Relaxed structures: amorphous SiO2/HfO2 with an oxide layer of 75% Na and 25% Nb

Each slab has the added oxide between SiO2 below and HfO2 above. Learned potentials melted, quenched and relaxed it. DFT then relaxed only its middle, for up to 12 steps.

A slab (Hf24Na6Nb2O104Si24), relaxed in r2SCAN:
160
Lattice="10.5 0 0 0 10.5 0 0 0 28" pbc="T T F"
O 3.676 7.601 5.099
O 3.082 10.198 5.233
O 5.307 5.463 5.314
O 2.122 2.226 5.396
O 2.661 4.949 5.389
O 0.123 4.007 5.591
O 5.762 9.239 5.606
Si 3.829 6.07 5.696
O 0.396 0.261 5.824
O 7.866 4.524 5.848
O 7.292 7.121 5.839
Si 4.127 9.036 5.778
O 8.884 2.026 5.949
O 8.358 9.813 5.903
Si 1.979 0.696 5.972
Si 1.704 3.715 5.952
Si 6.698 5.622 6.195
Si 9.169 3.607 6.273
Si 7.172 8.71 6.272
Si 9.377 0.523 6.401
O 3.804 6.419 7.279
O 4.008 9.13 7.395
O 2.336 0.606 7.566
O 1.901 3.538 7.555
O 6.119 5.39 7.747
O 9.402 3.874 7.858
O 7.287 8.563 7.906
O 9.405 0.626 8.028
O 8.967 6.445 8.142
Si 3.455 10.267 8.39
Si 4.685 5.792 8.47
Si 9.754 5.168 8.763
O 0.86 5.498 8.815
Si 8.414 7.812 8.816
O 4.608 0.813 8.913
O 9.785 8.767 8.933
Si 1.997 4.297 8.954
O 3.533 4.803 9.137
Si 9.807 10.345 9.375
O 5.177 6.723 9.693
O 2.838 9.434 9.665
O 0.576 0.701 9.973
O 1.45 3.273 10.096
O 9.23 5.088 10.299
O 7.936 7.63 10.336
Si 4.936 1.2 10.462
O 9.352 2.605 10.596
O 4.575 2.768 10.565
O 8.756 10.373 10.578
O 6.507 1.063 10.744
Si 0.443 2.144 10.737
O 6.922 3.961 11.002
Si 8.526 3.9 11.19
Si 3.22 9.325 11.241
Si 5.021 6.684 11.314
O 4.157 0.157 11.477
Si 7.647 0.363 11.625
Si 5.397 3.733 11.599
O 4.074 7.969 11.619
O 4.614 5.168 11.718
Si 7.606 7.928 11.881
Na 0.06 5.968 12.137
O 6.367 6.949 12.19
O 7.056 9.425 12.177
O 0.752 2.063 12.315
O 2.028 9.28 12.322
O 8.98 4.144 12.719
O 8.229 1.225 12.837
O 8.899 7.6 12.848
O 5.391 2.842 12.909
O 1.683 6.778 13.333
Hf 9.884 2.527 13.683
Si 1.85 8.299 13.691
Na 4.959 9.508 13.752
O 0.338 8.878 14.308
O 6.031 0.811 14.364
Si 9.338 8.175 14.354
O 6.048 4.773 14.512
O 3.02 8.775 14.731
Nb 5.572 3.108 14.821
Na 2.229 5.092 14.813
O 8.041 9.067 14.837
O 9.692 0.957 14.88
Nb 7.732 0.675 14.977
O 0.295 3.549 15.021
Na 8.256 5.138 14.999
Na 1.498 0.503 15.22
O 3.744 3.074 15.267
O 7.582 2.642 15.354
O 9.528 7.056 15.501
O 2.036 6.945 16.526
O 5.325 9.207 16.647
O 7.468 0.274 16.789
O 5.432 1.841 16.904
Hf 0.348 7.998 16.922
Hf 3.485 8.374 16.927
O 5.513 4.217 17.03
O 8.91 4.309 16.987
O 2.094 4.391 16.968
Hf 7.216 8.563 16.997
O 1.777 9.515 17.008
Hf 0.2 3.384 17.123
O 1.749 1.835 17.243
Hf 3.66 3.013 17.355
O 9.154 9.019 17.377
Hf 7.433 3.027 17.549
O 6.851 6.78 17.616
O 9.406 1.923 17.728
O 3.911 6.838 18.2
Hf 5.514 0.459 18.398
Hf 5.517 5.546 18.511
Hf 2.02 5.705 18.471
O 0.413 6.987 18.534
Hf 8.85 0.23 18.563
Hf 2.065 0.355 18.574
Na 8.9 5.887 18.56
O 3.789 1.553 18.788
O 3.693 9.537 18.758
O 7.145 1.555 18.949
O 0.493 4.27 18.94
O 7.067 9.432 18.895
O 7.117 4.334 19.044
O 3.728 4.357 18.987
O 0.241 10.072 19.061
O 1.976 0.273 20.65
O 5.476 0.275 20.644
O 8.967 0.275 20.646
O 1.978 5.524 20.654
O 5.48 5.527 20.656
O 8.969 5.525 20.658
O 1.98 2.995 20.843
O 5.477 2.998 20.848
O 8.975 2.999 20.846
O 1.979 8.245 20.846
O 5.481 8.245 20.849
O 8.978 8.245 20.846
Hf 0.228 4.112 21.135
Hf 3.729 4.112 21.137
Hf 7.226 4.115 21.14
Hf 0.227 9.36 21.131
Hf 3.731 9.359 21.13
Hf 7.228 9.361 21.13
Hf 1.978 1.523 22.233
Hf 5.476 1.521 22.233
Hf 8.974 1.524 22.232
Hf 1.979 6.775 22.238
Hf 5.48 6.774 22.242
Hf 8.977 6.775 22.242
O 0.22 0.228 22.603
O 3.73 0.225 22.603
O 7.223 0.228 22.604
O 0.229 5.478 22.61
O 3.728 5.477 22.612
O 7.225 5.478 22.62
O 0.229 2.668 22.655
O 3.725 2.667 22.662
O 7.226 2.67 22.662
O 0.229 7.921 22.66
O 3.729 7.92 22.66
O 7.231 7.923 22.664

A slab (Hf24Na6Nb2O104Si24), relaxed in r2SCAN:
160
Lattice="10.5 0 0 0 10.5 0 0 0 29" pbc="T T F"
O 2.317 4.683 5.401
O 4.77 3.497 5.595
O 10.159 4.002 5.564
O 4.715 6.122 5.672
O 7.372 3.883 5.953
Si 3.841 4.795 5.994
O 1.594 2.268 6.175
Si 1.159 3.825 6.19
O 6.919 7.622 6.205
O 6.469 1.469 6.427
O 2.811 0.039 6.547
Si 6.066 3.047 6.478
Si 8.874 3.632 6.515
O 8.157 9.908 6.548
Si 5.41 7.195 6.682
O 4.389 8.449 6.75
O 8.982 2.022 6.809
O 9.612 7.793 6.962
Si 7.846 0.887 7.104
Si 8.081 8.376 7.089
Si 2.26 1.358 7.324
Si 3.17 9.232 7.441
O 3.602 4.779 7.593
O 1.856 8.238 7.607
O 1.033 4.197 7.776
O 8.996 4.578 7.838
O 5.712 3.369 8.05
O 3.384 2.216 8.136
Si 0.318 7.854 8.083
Na 5.24 0.757 8.219
O 5.585 6.609 8.197
O 1.217 0.791 8.426
Si 4.162 3.597 8.535
O 7.567 8.204 8.649
O 7.768 0.681 8.69
Si 10.361 4.846 8.69
O 3.718 9.927 8.817
O 0.245 6.421 8.856
O 10.392 9.069 9.059
Si 6.748 6.954 9.348
Si 0.607 10.397 9.646
O 7.918 3.097 9.678
O 7.66 5.726 9.78
Si 7.271 1.67 9.969
O 4.095 4.061 10.034
O 5.737 1.51 10.107
O 10.004 4.432 10.195
Si 3.335 9.595 10.442
O 10.221 0.78 10.639
Si 8.339 4.41 10.575
O 1.771 9.79 10.557
O 6.106 7.608 10.707
Na 1.784 6.199 10.826
O 3.617 8.024 10.843
O 4.05 0.163 11.365
O 7.848 1.092 11.412
O 0.205 7.519 11.377
Na 6.382 9.9 11.641
Si 3.864 4.226 11.665
Si 4.846 7.303 11.726
O 4.651 5.721 11.943
Si 9.303 0.644 11.987
O 2.357 4.45 11.96
O 7.995 4.281 12.07
O 4.534 2.827 12.314
O 9.05 9.6 12.436
Si 3.904 1.288 12.617
Na 6.766 2.66 12.808
Na 0.945 3.164 12.924
Nb 10.095 8.039 12.901
O 5.059 8.32 12.987
O 2.451 1.412 13.154
O 9.755 1.509 13.238
O 9.138 6.543 13.469
O 4.993 0.436 13.607
O 1.107 8.373 13.947
Si 4.79 9.404 14.235
O 6.899 6.325 14.837
O 3.274 9.347 14.814
O 7.593 2.833 14.86
Si 8.455 6.643 14.965
O 2.954 6.771 15.007
O 0.17 3.543 15.114
Na 2.221 0.809 15.231
Hf 9.414 2.11 15.189
Si 2.184 8.16 15.161
O 9.018 8.097 15.45
O 5.794 9.115 15.43
O 4.783 4.511 15.525
Hf 6.724 4.445 15.642
O 8.953 5.391 15.889
O 10.449 0.481 16.063
Hf 3.414 5.55 16.538
O 1.348 8.447 16.541
O 1.358 5.727 16.941
Hf 9.882 9.159 16.924
Nb 10.372 4.504 16.995
O 9.6 2.669 17.256
Hf 6.225 8.777 17.34
O 7.864 9.928 17.289
O 6.869 3.74 17.427
O 2.398 0.559 17.481
O 1.543 3.352 17.628
O 7.12 7.043 17.603
O 3.546 7.123 17.704
Hf 0.704 1.465 17.922
O 4.259 4.508 18.283
O 10.062 7.792 18.416
O 9.538 5.217 18.471
O 5.003 9.821 18.453
Hf 1.755 7.275 18.61
O 9.95 0.073 18.689
Hf 5.981 3.555 19.085
Hf 8.291 6.739 19.142
Hf 8.058 0.134 19.249
Hf 3.417 0.222 19.167
Hf 2.767 3.607 19.24
O 4.308 2.138 19.268
O 7.063 1.825 19.625
O 1.883 5.452 19.63
O 7.359 8.786 19.619
O 2.113 8.986 19.558
O 1.716 1.783 19.696
O 6.944 5.284 19.726
O 3.131 0.102 21.32
O 8.382 0.095 21.328
O 3.129 3.604 21.324
O 8.38 3.601 21.327
O 3.125 7.111 21.322
O 8.377 7.1 21.326
O 0.605 0.103 21.515
O 5.856 0.102 21.521
O 0.604 3.604 21.516
O 5.856 3.602 21.521
O 0.6 7.105 21.516
O 5.851 7.102 21.518
Hf 1.721 1.853 21.805
Hf 6.971 1.851 21.814
Hf 1.718 5.356 21.806
Hf 6.968 5.354 21.812
Hf 1.72 8.854 21.804
Hf 6.97 8.852 21.811
Hf 4.384 0.101 22.905
Hf 9.639 0.099 22.907
Hf 4.384 3.601 22.908
Hf 9.636 3.601 22.909
Hf 4.381 7.104 22.906
Hf 9.634 7.102 22.908
O 0.285 1.851 23.329
O 3.093 1.855 23.277
O 5.533 1.851 23.334
O 8.345 1.854 23.283
O 0.283 5.353 23.331
O 3.089 5.358 23.277
O 5.53 5.353 23.334
O 8.343 5.354 23.282
O 0.285 8.852 23.331
O 3.092 8.858 23.278
O 5.532 8.85 23.334
O 8.343 8.851 23.284

A slab (Hf24Na6Nb2O104Si24), relaxed in r2SCAN:
160
Lattice="10.5 0 0 0 10.5 0 0 0 29" pbc="T T F"
O 1.498 8.148 5.406
O 4.139 8.991 5.536
O 9.318 9.075 5.508
O 3.448 6.298 5.826
O 6.758 9.815 5.776
Si 2.994 7.885 6.009
Si 0.307 8.926 6.197
O 0.81 10.486 6.301
Si 8.231 9.89 6.434
Si 5.265 9.789 6.462
O 5.073 0.924 6.636
O 8.931 0.849 6.826
O 4.364 3.748 6.867
O 0.397 2.699 7.079
Si 3.603 5.219 7.087
Si 0.012 1.104 7.189
Si 4.455 2.186 7.473
O 2.082 4.79 7.518
O 2.825 8.132 7.617
O 10.45 8.149 7.616
O 2.952 1.601 7.672
O 5.263 8.869 7.84
O 8.076 9.159 7.867
Si 1.056 3.74 8.187
O 4.382 6.175 8.195
O 8.307 6.559 8.287
Si 9.045 8.014 8.445
Si 4.171 7.804 8.475
O 0.596 0.721 8.687
O 5.297 2.321 8.873
Si 2.056 1.378 9.005
O 6.665 4.502 8.988
O 10.365 4.466 8.994
O 1.779 2.923 9.42
Si 7.502 5.799 9.439
Si 5.867 3.429 9.899
O 2.989 0.579 10.013
O 3.807 8.082 10.008
O 6.441 6.823 10.115
O 9.337 8.199 10.067
Si 9.883 4.437 10.531
O 8.606 5.425 10.56
O 4.682 4.188 10.738
O 6.794 2.77 11.051
O 9.318 3.068 11.176
O 0.637 4.814 11.446
Si 3.34 0.727 11.583
Si 3.757 8.37 11.593
Si 6.427 7.124 11.701
Si 9.082 8.26 11.68
O 4.217 9.914 11.918
O 4.279 1.973 12.002
O 7.467 8.327 11.965
Si 8.031 2.76 12.105
Si 4.226 3.579 12.174
O 5.013 7.588 12.245
O 1.954 0.893 12.322
O 2.437 8.03 12.407
O 9.581 9.628 12.366
O 6.838 5.828 12.516
O 9.636 7.002 12.549
O 8.267 1.303 12.704
O 2.8 4.089 12.683
Si 1.2 4.251 12.852
O 5.192 3.97 13.411
Si 8.929 0.077 13.514
O 0.599 2.923 13.511
O 7.725 3.682 13.455
Si 6.549 4.838 13.741
Na 5.868 9.364 13.835
O 0.918 5.474 13.89
Si 10.184 6.558 14.024
Hf 1.475 1.128 14.203
O 3.707 6.681 14.421
Nb 2.348 8.058 14.452
O 10.181 0.355 14.556
O 0.464 7.867 14.582
O 2.57 9.904 14.552
O 7.836 10.174 14.609
O 9.151 5.839 15.029
O 6.296 5.619 15.121
Na 3.631 4.077 15.185
Na 6.94 1.758 15.433
Na 10.181 3.696 15.499
O 2.303 2.188 15.615
O 5.248 8.736 15.868
O 8.728 8.18 16.146
Hf 4.742 6.837 16.153
O 2.624 7.767 16.329
O 5.047 2.421 16.461
Hf 9.123 10.18 16.461
O 8.99 1.738 16.639
Nb 8.255 6.532 16.768
O 7.58 4.455 17.298
O 4.279 5.21 17.275
Hf 3.179 1.704 17.356
O 6.586 7.147 17.455
O 0.27 9.732 17.569
O 7.409 10.129 17.601
O 0.039 4.16 17.715
O 3.803 10.296 17.748
Hf 5.54 9.199 17.824
Hf 5.746 3.65 17.882
Hf 8.904 3.115 18.209
Hf 2.395 8.476 18.23
O 9.3 6.566 18.269
O 4.267 7.681 18.383
O 1.609 1.487 18.516
O 3.827 3.111 18.624
O 6.847 2.227 18.803
O 1.878 6.662 18.866
Hf 3.586 5.251 19.277
Hf 0.263 5.351 19.303
Hf 0.377 0.248 19.41
O 9.319 1.572 19.428
Hf 7.6 0.41 19.534
O 5.472 4.688 19.732
Na 7.196 6.542 19.676
O 5.843 9.796 19.772
O 1.951 4.344 19.938
O 9.133 4.304 19.912
O 1.899 9.449 19.891
O 9.078 9.595 19.926
Na 4.517 1.511 19.998
O 0.314 0.333 21.566
O 3.799 0.326 21.56
O 7.318 0.328 21.565
O 0.315 5.582 21.56
O 3.815 5.578 21.563
O 7.296 5.581 21.565
O 3.808 3.049 21.747
O 0.309 3.059 21.763
O 7.303 3.055 21.753
O 0.314 8.305 21.752
O 3.812 8.302 21.755
O 7.315 8.305 21.762
Hf 2.061 4.173 22.044
Hf 5.553 4.175 22.048
Hf 9.056 4.17 22.046
Hf 2.062 9.423 22.046
Hf 5.561 9.416 22.044
Hf 9.065 9.424 22.052
Hf 0.31 1.587 23.149
Hf 3.805 1.586 23.141
Hf 7.306 1.589 23.143
Hf 0.313 6.839 23.143
Hf 3.811 6.835 23.147
Hf 7.31 6.834 23.149
O 2.057 0.295 23.521
O 5.556 0.294 23.508
O 9.063 0.296 23.523
O 2.063 5.545 23.515
O 5.556 5.543 23.526
O 9.058 5.545 23.512
O 2.063 2.737 23.572
O 5.553 2.735 23.572
O 9.052 2.736 23.571
O 2.061 7.987 23.573
O 5.56 7.985 23.574
O 9.066 7.985 23.575

A slab (Hf24Na6Nb2O104Si24), relaxed in r2SCAN:
160
Lattice="10.5 0 0 0 10.5 0 0 0 29" pbc="T T F"
O 9.98 6.447 5.433
O 8.835 9.25 5.453
O 1.002 4.284 5.779
O 8.344 1.584 5.86
Si 9.176 7.733 6.071
O 4.013 0.08 6.234
O 3.7 4.014 6.196
O 8.813 4.104 6.174
O 5.351 8.254 6.227
O 2.123 1.965 6.299
Si 10.143 5.045 6.273
O 7.734 7.048 6.263
Si 8.335 0.041 6.382
O 6.27 3.27 6.445
Si 2.203 3.553 6.604
Si 7.845 2.907 6.695
O 1.362 9.98 6.658
O 6.756 10.362 6.722
O 5.545 5.747 6.814
Si 2.582 0.539 6.887
Si 6.294 7.138 6.944
Si 5.262 9.753 6.85
Si 5.084 4.227 7.013
O 10.095 8.07 7.368
O 9.394 0.018 7.637
Si 0.196 9.522 7.723
O 10.331 5.324 7.875
O 1.98 3.914 8.193
O 7.871 2.614 8.31
O 4.989 9.603 8.437
O 2.798 0.661 8.486
O 6.611 7.559 8.492
O 4.756 4.007 8.582
Si 0.583 4.335 8.922
O 10.26 2.956 9.095
O 0.914 9.46 9.172
Si 6.094 8.795 9.379
Si 8.786 2.557 9.677
Si 2.105 10.429 9.745
O 7.48 9.508 9.754
Si 4.42 4.12 10.105
O 8.788 1.092 10.306
O 3.007 3.454 10.512
O 0.833 4.822 10.468
O 3.245 9.648 10.513
O 4.346 5.638 10.64
O 5.42 8.321 10.766
O 1.637 0.994 10.871
O 5.548 3.304 10.881
Si 7.696 0.064 10.966
O 6.142 0.725 10.979
O 8.369 3.474 11.008
Si 1.875 4.077 11.473
Si 4.131 8.858 11.567
Si 5.518 1.967 11.775
O 3.185 7.593 11.928
Si 3.757 6.126 12.069
Si 2.37 1.427 12.268
O 3.993 1.734 12.297
O 8.15 10.119 12.395
O 1.534 2.86 12.516
O 2.494 5.178 12.501
Si 7.865 3.436 12.579
O 6.661 2.338 12.885
O 4.496 9.625 12.919
O 7.284 4.907 12.977
O 4.87 6.045 13.21
O 2.061 0.384 13.44
Na 9.898 0.529 13.433
O 9.041 3.033 13.628
Na 6.585 10.392 13.938
Si 6.127 5.371 14.004
Na 1.831 4.142 14.618
O 2.486 8.078 14.627
Nb 3.305 9.643 14.588
O 5.515 4.216 14.903
O 6.543 6.657 14.938
Si 9.195 2.965 15.303
Na 4.16 6.804 15.549
O 4.986 9.187 15.494
O 9.292 1.363 15.61
O 9.244 6.473 15.709
Na 0.533 7.887 15.689
O 5.407 1.31 15.776
O 0.002 3.842 15.765
O 8.573 9.164 15.799
Nb 7.785 7.47 16.133
O 2.608 10.486 16.082
O 8.107 3.793 16.168
Hf 4.757 3.075 16.371
O 3.222 4.57 16.401
Hf 5.602 10.266 17.07
Hf 9.307 0.026 17.225
Hf 9.533 4.957 17.267
O 0.514 9.373 17.404
O 3.421 1.958 17.583
O 6.674 8.547 17.557
O 0.515 6.612 17.663
O 3.647 7.053 17.718
O 7.387 0.773 17.796
O 7.802 6.337 17.764
O 0.311 1.338 17.881
Hf 2.081 0.254 17.996
Hf 2.35 5.483 18.005
O 5.757 3.326 18.069
O 0.76 4.202 18.342
Na 5.541 5.568 18.251
O 4.187 9.892 18.401
O 8.824 3.703 18.786
O 8.991 9.138 18.868
Hf 7.351 2.301 19.136
Hf 0.332 8.029 19.141
O 3.579 4.517 19.208
Hf 7.555 7.774 19.33
Hf 3.949 2.646 19.387
Hf 0.136 2.65 19.377
Hf 3.723 8.117 19.37
O 1.969 9.302 19.446
O 2.091 1.689 19.785
O 2.087 6.793 19.812
O 5.605 7.164 19.822
O 9.049 1.431 19.884
O 5.607 1.553 19.903
O 9.215 6.792 19.892
O 0.345 2.758 21.487
O 3.844 2.756 21.491
O 7.349 2.761 21.493
O 0.35 8.007 21.5
O 3.859 8.01 21.498
O 7.355 8.012 21.503
O 0.35 0.233 21.682
O 3.85 0.234 21.688
O 7.351 0.237 21.694
O 0.35 5.486 21.686
O 3.85 5.487 21.686
O 7.35 5.487 21.693
Hf 2.099 1.351 21.972
Hf 5.599 1.352 21.979
Hf 9.102 1.352 21.976
Hf 2.101 6.603 21.98
Hf 5.602 6.604 21.985
Hf 9.102 6.606 21.986
Hf 0.348 4.016 23.07
Hf 3.847 4.016 23.072
Hf 7.349 4.017 23.077
Hf 0.352 9.27 23.078
Hf 3.852 9.268 23.08
Hf 7.352 9.27 23.084
O 2.097 2.727 23.441
O 5.598 2.727 23.446
O 9.099 2.728 23.444
O 2.104 7.978 23.449
O 2.099 5.166 23.501
O 5.596 5.166 23.508
O 9.101 5.167 23.506
O 5.602 7.98 23.454
O 9.102 7.979 23.457
O 2.099 10.42 23.503
O 5.598 10.419 23.508
O 9.105 10.421 23.505

A slab (Hf24Na6Nb2O104Si24), relaxed in r2SCAN:
160
Lattice="10.5 0 0 0 10.5 0 0 0 29" pbc="T T F"
O 6.786 10.088 5.46
O 1.712 0.873 5.588
O 9.535 0.22 5.665
O 4.285 0.281 5.653
O 4.627 8.132 5.719
O 7.779 2.079 6.019
O 3.583 2.873 6.012
O 4.343 5.45 5.967
O 2.183 6.984 6.035
Si 5.308 9.598 6.071
Si 8.001 0.454 6.198
Si 3.167 1.306 6.221
O 9.868 6.897 6.344
Si 0.483 0.132 6.4
Si 3.774 6.914 6.431
O 8.024 4.979 6.611
O 0.832 9.074 6.673
Si 4.42 4.039 6.795
Si 0.841 7.464 6.822
Si 7.532 3.424 6.943
O 5.934 3.531 7.001
Si 8.569 6.41 7.234
O 7.524 7.674 7.476
O 5.565 9.463 7.668
O 7.997 10.326 7.727
O 0.487 0.898 7.847
O 3.092 1.121 7.826
O 3.866 6.94 8.075
Si 7.041 9.083 8.229
O 8.294 2.97 8.294
O 3.903 4.361 8.309
O 1.005 6.893 8.346
O 9.058 6.115 8.744
Si 1.804 0.98 8.791
Si 3.947 5.738 9.182
Si 0.001 6.218 9.443
O 1.799 2.414 9.55
O 0.372 4.66 9.627
O 2.046 10.172 9.683
O 7.225 8.911 9.764
Si 8.014 3.052 9.888
O 6.592 2.307 10.161
Si 1.607 3.842 10.26
O 2.79 5.02 10.292
O 5.082 6.181 10.273
O 7.867 4.499 10.626
O 9.279 2.321 10.668
Na 7.572 6.952 10.698
O 3.25 7.885 10.719
O 10.369 7.041 10.842
Na 8.359 10.398 10.874
Si 2.557 9.339 10.958
Si 4.555 7.199 11.457
Si 5.896 2.167 11.667
O 1.095 3.352 11.762
O 5.621 8.384 11.768
O 1.231 9.109 11.81
O 3.688 10.186 11.766
O 6.281 0.537 11.915
O 4.376 2.399 11.96
Si 10.064 2.78 12.064
Si 0.031 8.051 12.146
Si 7.76 4.454 12.313
Si 5.222 9.874 12.253
O 9.218 8.883 12.538
O 6.841 3.122 12.616
Na 3.349 4.24 12.587
O 9.275 3.989 12.773
O 7.329 5.87 12.812
O 4.244 6.464 12.846
O 9.985 1.402 12.93
O 0.533 7.201 13.469
Na 3.295 1.006 13.741
O 5.046 9.838 13.865
Nb 9.495 0.082 14.244
Na 8.101 7.387 14.176
O 0.629 9.621 14.489
O 7.637 9.857 14.583
O 2.982 4.915 14.75
Si 0.983 8.045 14.811
Hf 4.035 6.546 14.859
O 2.048 2.187 15.085
O 2.555 7.831 15.133
Si 6.092 9.841 15.14
O 9.535 0.953 15.728
O 5.792 8.381 15.855
O 5.582 0.602 16.015
Nb 2.209 3.666 16
O 0.525 4.573 16.147
O 0.057 7.718 16.09
O 5.122 5.707 16.217
O 3.754 3.598 17.259
Na 0.313 0.974 17.634
O 1.891 9.732 17.725
O 1.906 6.279 17.842
O 7.096 6.288 17.786
O 7.158 9.879 17.828
O 6.439 2.871 17.948
O 1.372 3.017 17.899
Hf 5.391 4.749 17.95
Hf 0.744 8.092 17.943
Hf 6.022 8.077 17.899
Hf 5.689 0.877 17.98
Hf 0.362 4.832 18.098
O 4.675 6.768 18.649
O 4.71 9.512 18.569
O 9.084 4.286 18.834
O 9.993 6.614 18.777
O 9.878 9.218 18.774
O 3.981 1.354 18.897
O 9.131 1.368 19.106
Hf 2.786 2.902 19.312
Hf 7.862 2.826 19.421
Hf 8.165 6.195 19.424
Hf 2.888 10.07 19.351
Hf 8.322 10.069 19.446
Hf 2.989 6.245 19.511
O 4.099 4.491 19.574
O 1.982 8.122 19.84
O 7.169 8.073 19.783
O 6.697 1.065 19.902
O 1.529 4.666 19.906
O 6.804 4.675 19.924
O 1.708 1.153 19.953
O 2.814 2.881 21.558
O 8.065 2.877 21.554
O 2.814 6.38 21.556
O 8.063 6.376 21.554
O 2.814 9.878 21.556
O 8.063 9.876 21.555
O 5.535 6.376 21.75
O 5.534 9.877 21.75
O 0.285 2.877 21.753
O 5.536 2.876 21.751
O 0.286 6.379 21.751
O 0.286 9.879 21.752
Hf 1.398 1.128 22.041
Hf 6.648 1.127 22.036
Hf 1.399 4.63 22.04
Hf 6.649 4.627 22.037
Hf 1.4 8.129 22.039
Hf 6.648 8.127 22.037
Hf 4.063 2.877 23.142
Hf 9.311 2.876 23.14
Hf 4.062 6.376 23.14
Hf 9.311 6.376 23.14
Hf 4.062 9.876 23.141
Hf 9.312 9.876 23.141
O 2.764 1.13 23.515
O 8.014 1.129 23.512
O 2.764 4.633 23.516
O 8.014 4.628 23.513
O 2.765 8.13 23.515
O 8.014 8.127 23.512
O 5.207 1.126 23.563
O 10.456 1.126 23.564
O 5.207 4.626 23.562
O 10.455 4.627 23.562
O 5.208 8.126 23.56
O 10.456 8.127 23.564

A slab (Hf24Na6Nb2O104Si24), relaxed in r2SCAN:
160
Lattice="10.5 0 0 0 10.5 0 0 0 28" pbc="T T F"
O 10.209 9.089 5.029
O 7.659 10.104 5.019
O 9.969 1.146 5.116
O 5.818 1.536 5.133
O 5.078 9.391 5.094
O 4.571 6.675 5.21
O 2.568 8.235 5.229
O 1.618 2.688 5.379
Si 9.177 10.267 5.549
Si 6.171 0 5.595
O 4.926 4.071 5.58
O 2.42 5.132 5.62
Si 4.148 8.184 5.683
Si 1.2 8.951 5.743
O 7.561 3.459 5.768
O 1.77 10.483 5.755
Si 0.911 1.338 5.885
Si 6.017 2.934 5.973
Si 4.015 5.354 5.998
Si 1.333 4.062 6.214
O 10.188 4.301 6.22
Si 8.727 3.839 6.858
O 0.701 8.116 7.047
O 6.209 0.022 7.225
O 9.097 10.41 7.189
O 4.386 8.223 7.306
O 0.667 1.459 7.485
O 5.759 2.565 7.544
O 4.184 5.686 7.607
O 1.819 3.884 7.735
O 8.077 5.046 7.719
O 8.884 2.545 7.831
Si 9.695 1.157 8.075
Si 5.887 1.155 8.335
Si 4.749 7.035 8.366
O 6.361 6.863 8.576
Si 0.97 7.788 8.582
O 1.49 6.185 8.898
Si 7.373 5.661 9.026
O 2.201 8.795 9.003
O 4.417 1.333 9.151
Si 1.733 4.539 9.204
O 6.987 1.518 9.449
O 6.467 4.413 9.531
O 9.849 0.82 9.619
O 10.288 8.153 9.597
Na 1.831 0.561 9.675
O 4.09 7.249 9.839
O 3.079 3.785 9.92
O 0.414 3.979 9.985
O 8.479 6.091 10.109
Si 6.856 2.984 10.206
Si 4.023 2.461 10.35
Si 2.992 8.331 10.382
O 8.316 3.218 10.803
O 3.67 9.611 10.996
O 5.454 2.863 11.079
Si 9.875 3.552 11.189
Si 0.232 8.348 11.184
Si 9.653 0.673 11.305
O 1.779 7.774 11.317
O 3.181 1.581 11.402
O 0.254 9.934 11.488
O 10.382 2.122 11.787
Si 8.733 6.18 11.758
O 8.261 0.401 11.918
O 9.703 4.855 12.137
O 9.755 7.451 12.071
Si 3.702 0.205 12.26
O 7.39 6.354 12.512
Na 5.444 5.464 12.595
O 5.1 0.224 12.918
O 2.412 10.377 13.179
Na 6.827 1.399 13.341
Na 6.607 8.585 13.286
O 4.891 7.195 13.977
O 10.166 10.366 14.535
Nb 1.55 10.381 14.869
O 8.031 1.337 15.233
O 7.934 8.995 15.175
Na 10.281 2.812 15.294
Na 10.207 7.425 15.288
Si 8.726 10.386 15.333
O 2.033 1.566 15.408
O 3.347 5.215 15.434
O 2.049 8.698 15.407
O 6.387 5.221 15.499
Nb 4.86 6.317 15.523
O 8.815 3.475 16.975
O 8.721 6.825 17.016
O 6.104 7.189 17.031
O 8.985 10.335 16.972
O 1.039 3.482 17.119
O 3.632 7.026 17.095
O 1.047 10.37 17.097
O 3.545 3.321 17.241
O 6.319 3.269 17.235
O 1.05 6.836 17.164
O 3.557 10.392 17.169
O 6.441 10.413 17.233
Hf 7.541 5.066 17.287
Hf 7.588 1.704 17.398
Hf 2.435 5.1 17.351
Hf 7.602 8.614 17.375
Hf 2.437 1.664 17.496
Hf 2.392 8.657 17.499
Hf 10.216 3.456 18.647
Hf 4.959 3.368 18.705
Hf 10.182 6.825 18.655
Hf 4.97 6.975 18.746
Hf 5.008 10.406 18.68
Hf 10.263 10.385 18.68
O 9.112 1.639 18.762
O 3.861 5.202 18.822
O 9.102 8.643 18.795
O 9.068 5.129 18.862
O 3.883 1.61 18.992
O 6.393 5.228 19.004
O 3.848 8.666 18.994
O 1.132 1.632 19.097
O 1.123 5.132 19.127
O 6.418 8.608 19.13
O 1.122 8.678 19.118
O 6.404 1.631 19.153
O 5.248 3.399 20.795
O 10.497 3.397 20.791
O 0.002 6.9 20.794
O 5.251 6.898 20.794
O 0 10.402 20.794
O 5.251 10.401 20.796
O 2.526 3.399 20.993
O 7.776 3.398 20.991
O 2.529 6.897 20.992
O 7.779 6.899 20.989
O 2.529 10.399 20.992
O 7.777 10.399 20.998
Hf 1.415 1.648 21.277
Hf 6.665 1.649 21.281
Hf 1.415 5.149 21.278
Hf 6.664 5.148 21.278
Hf 1.417 8.648 21.278
Hf 6.666 8.648 21.28
Hf 4 3.398 22.383
Hf 9.252 3.397 22.379
Hf 4.003 6.897 22.381
Hf 9.251 6.897 22.379
Hf 4.002 10.399 22.381
Hf 9.255 10.397 22.382
O 0.047 5.148 22.749
O 0.05 1.649 22.751
O 2.857 1.649 22.804
O 5.298 1.65 22.753
O 8.109 1.65 22.806
O 2.856 5.149 22.807
O 5.298 5.147 22.752
O 8.107 5.149 22.802
O 0.049 8.65 22.75
O 2.858 8.649 22.803
O 5.299 8.647 22.752
O 8.108 8.646 22.806
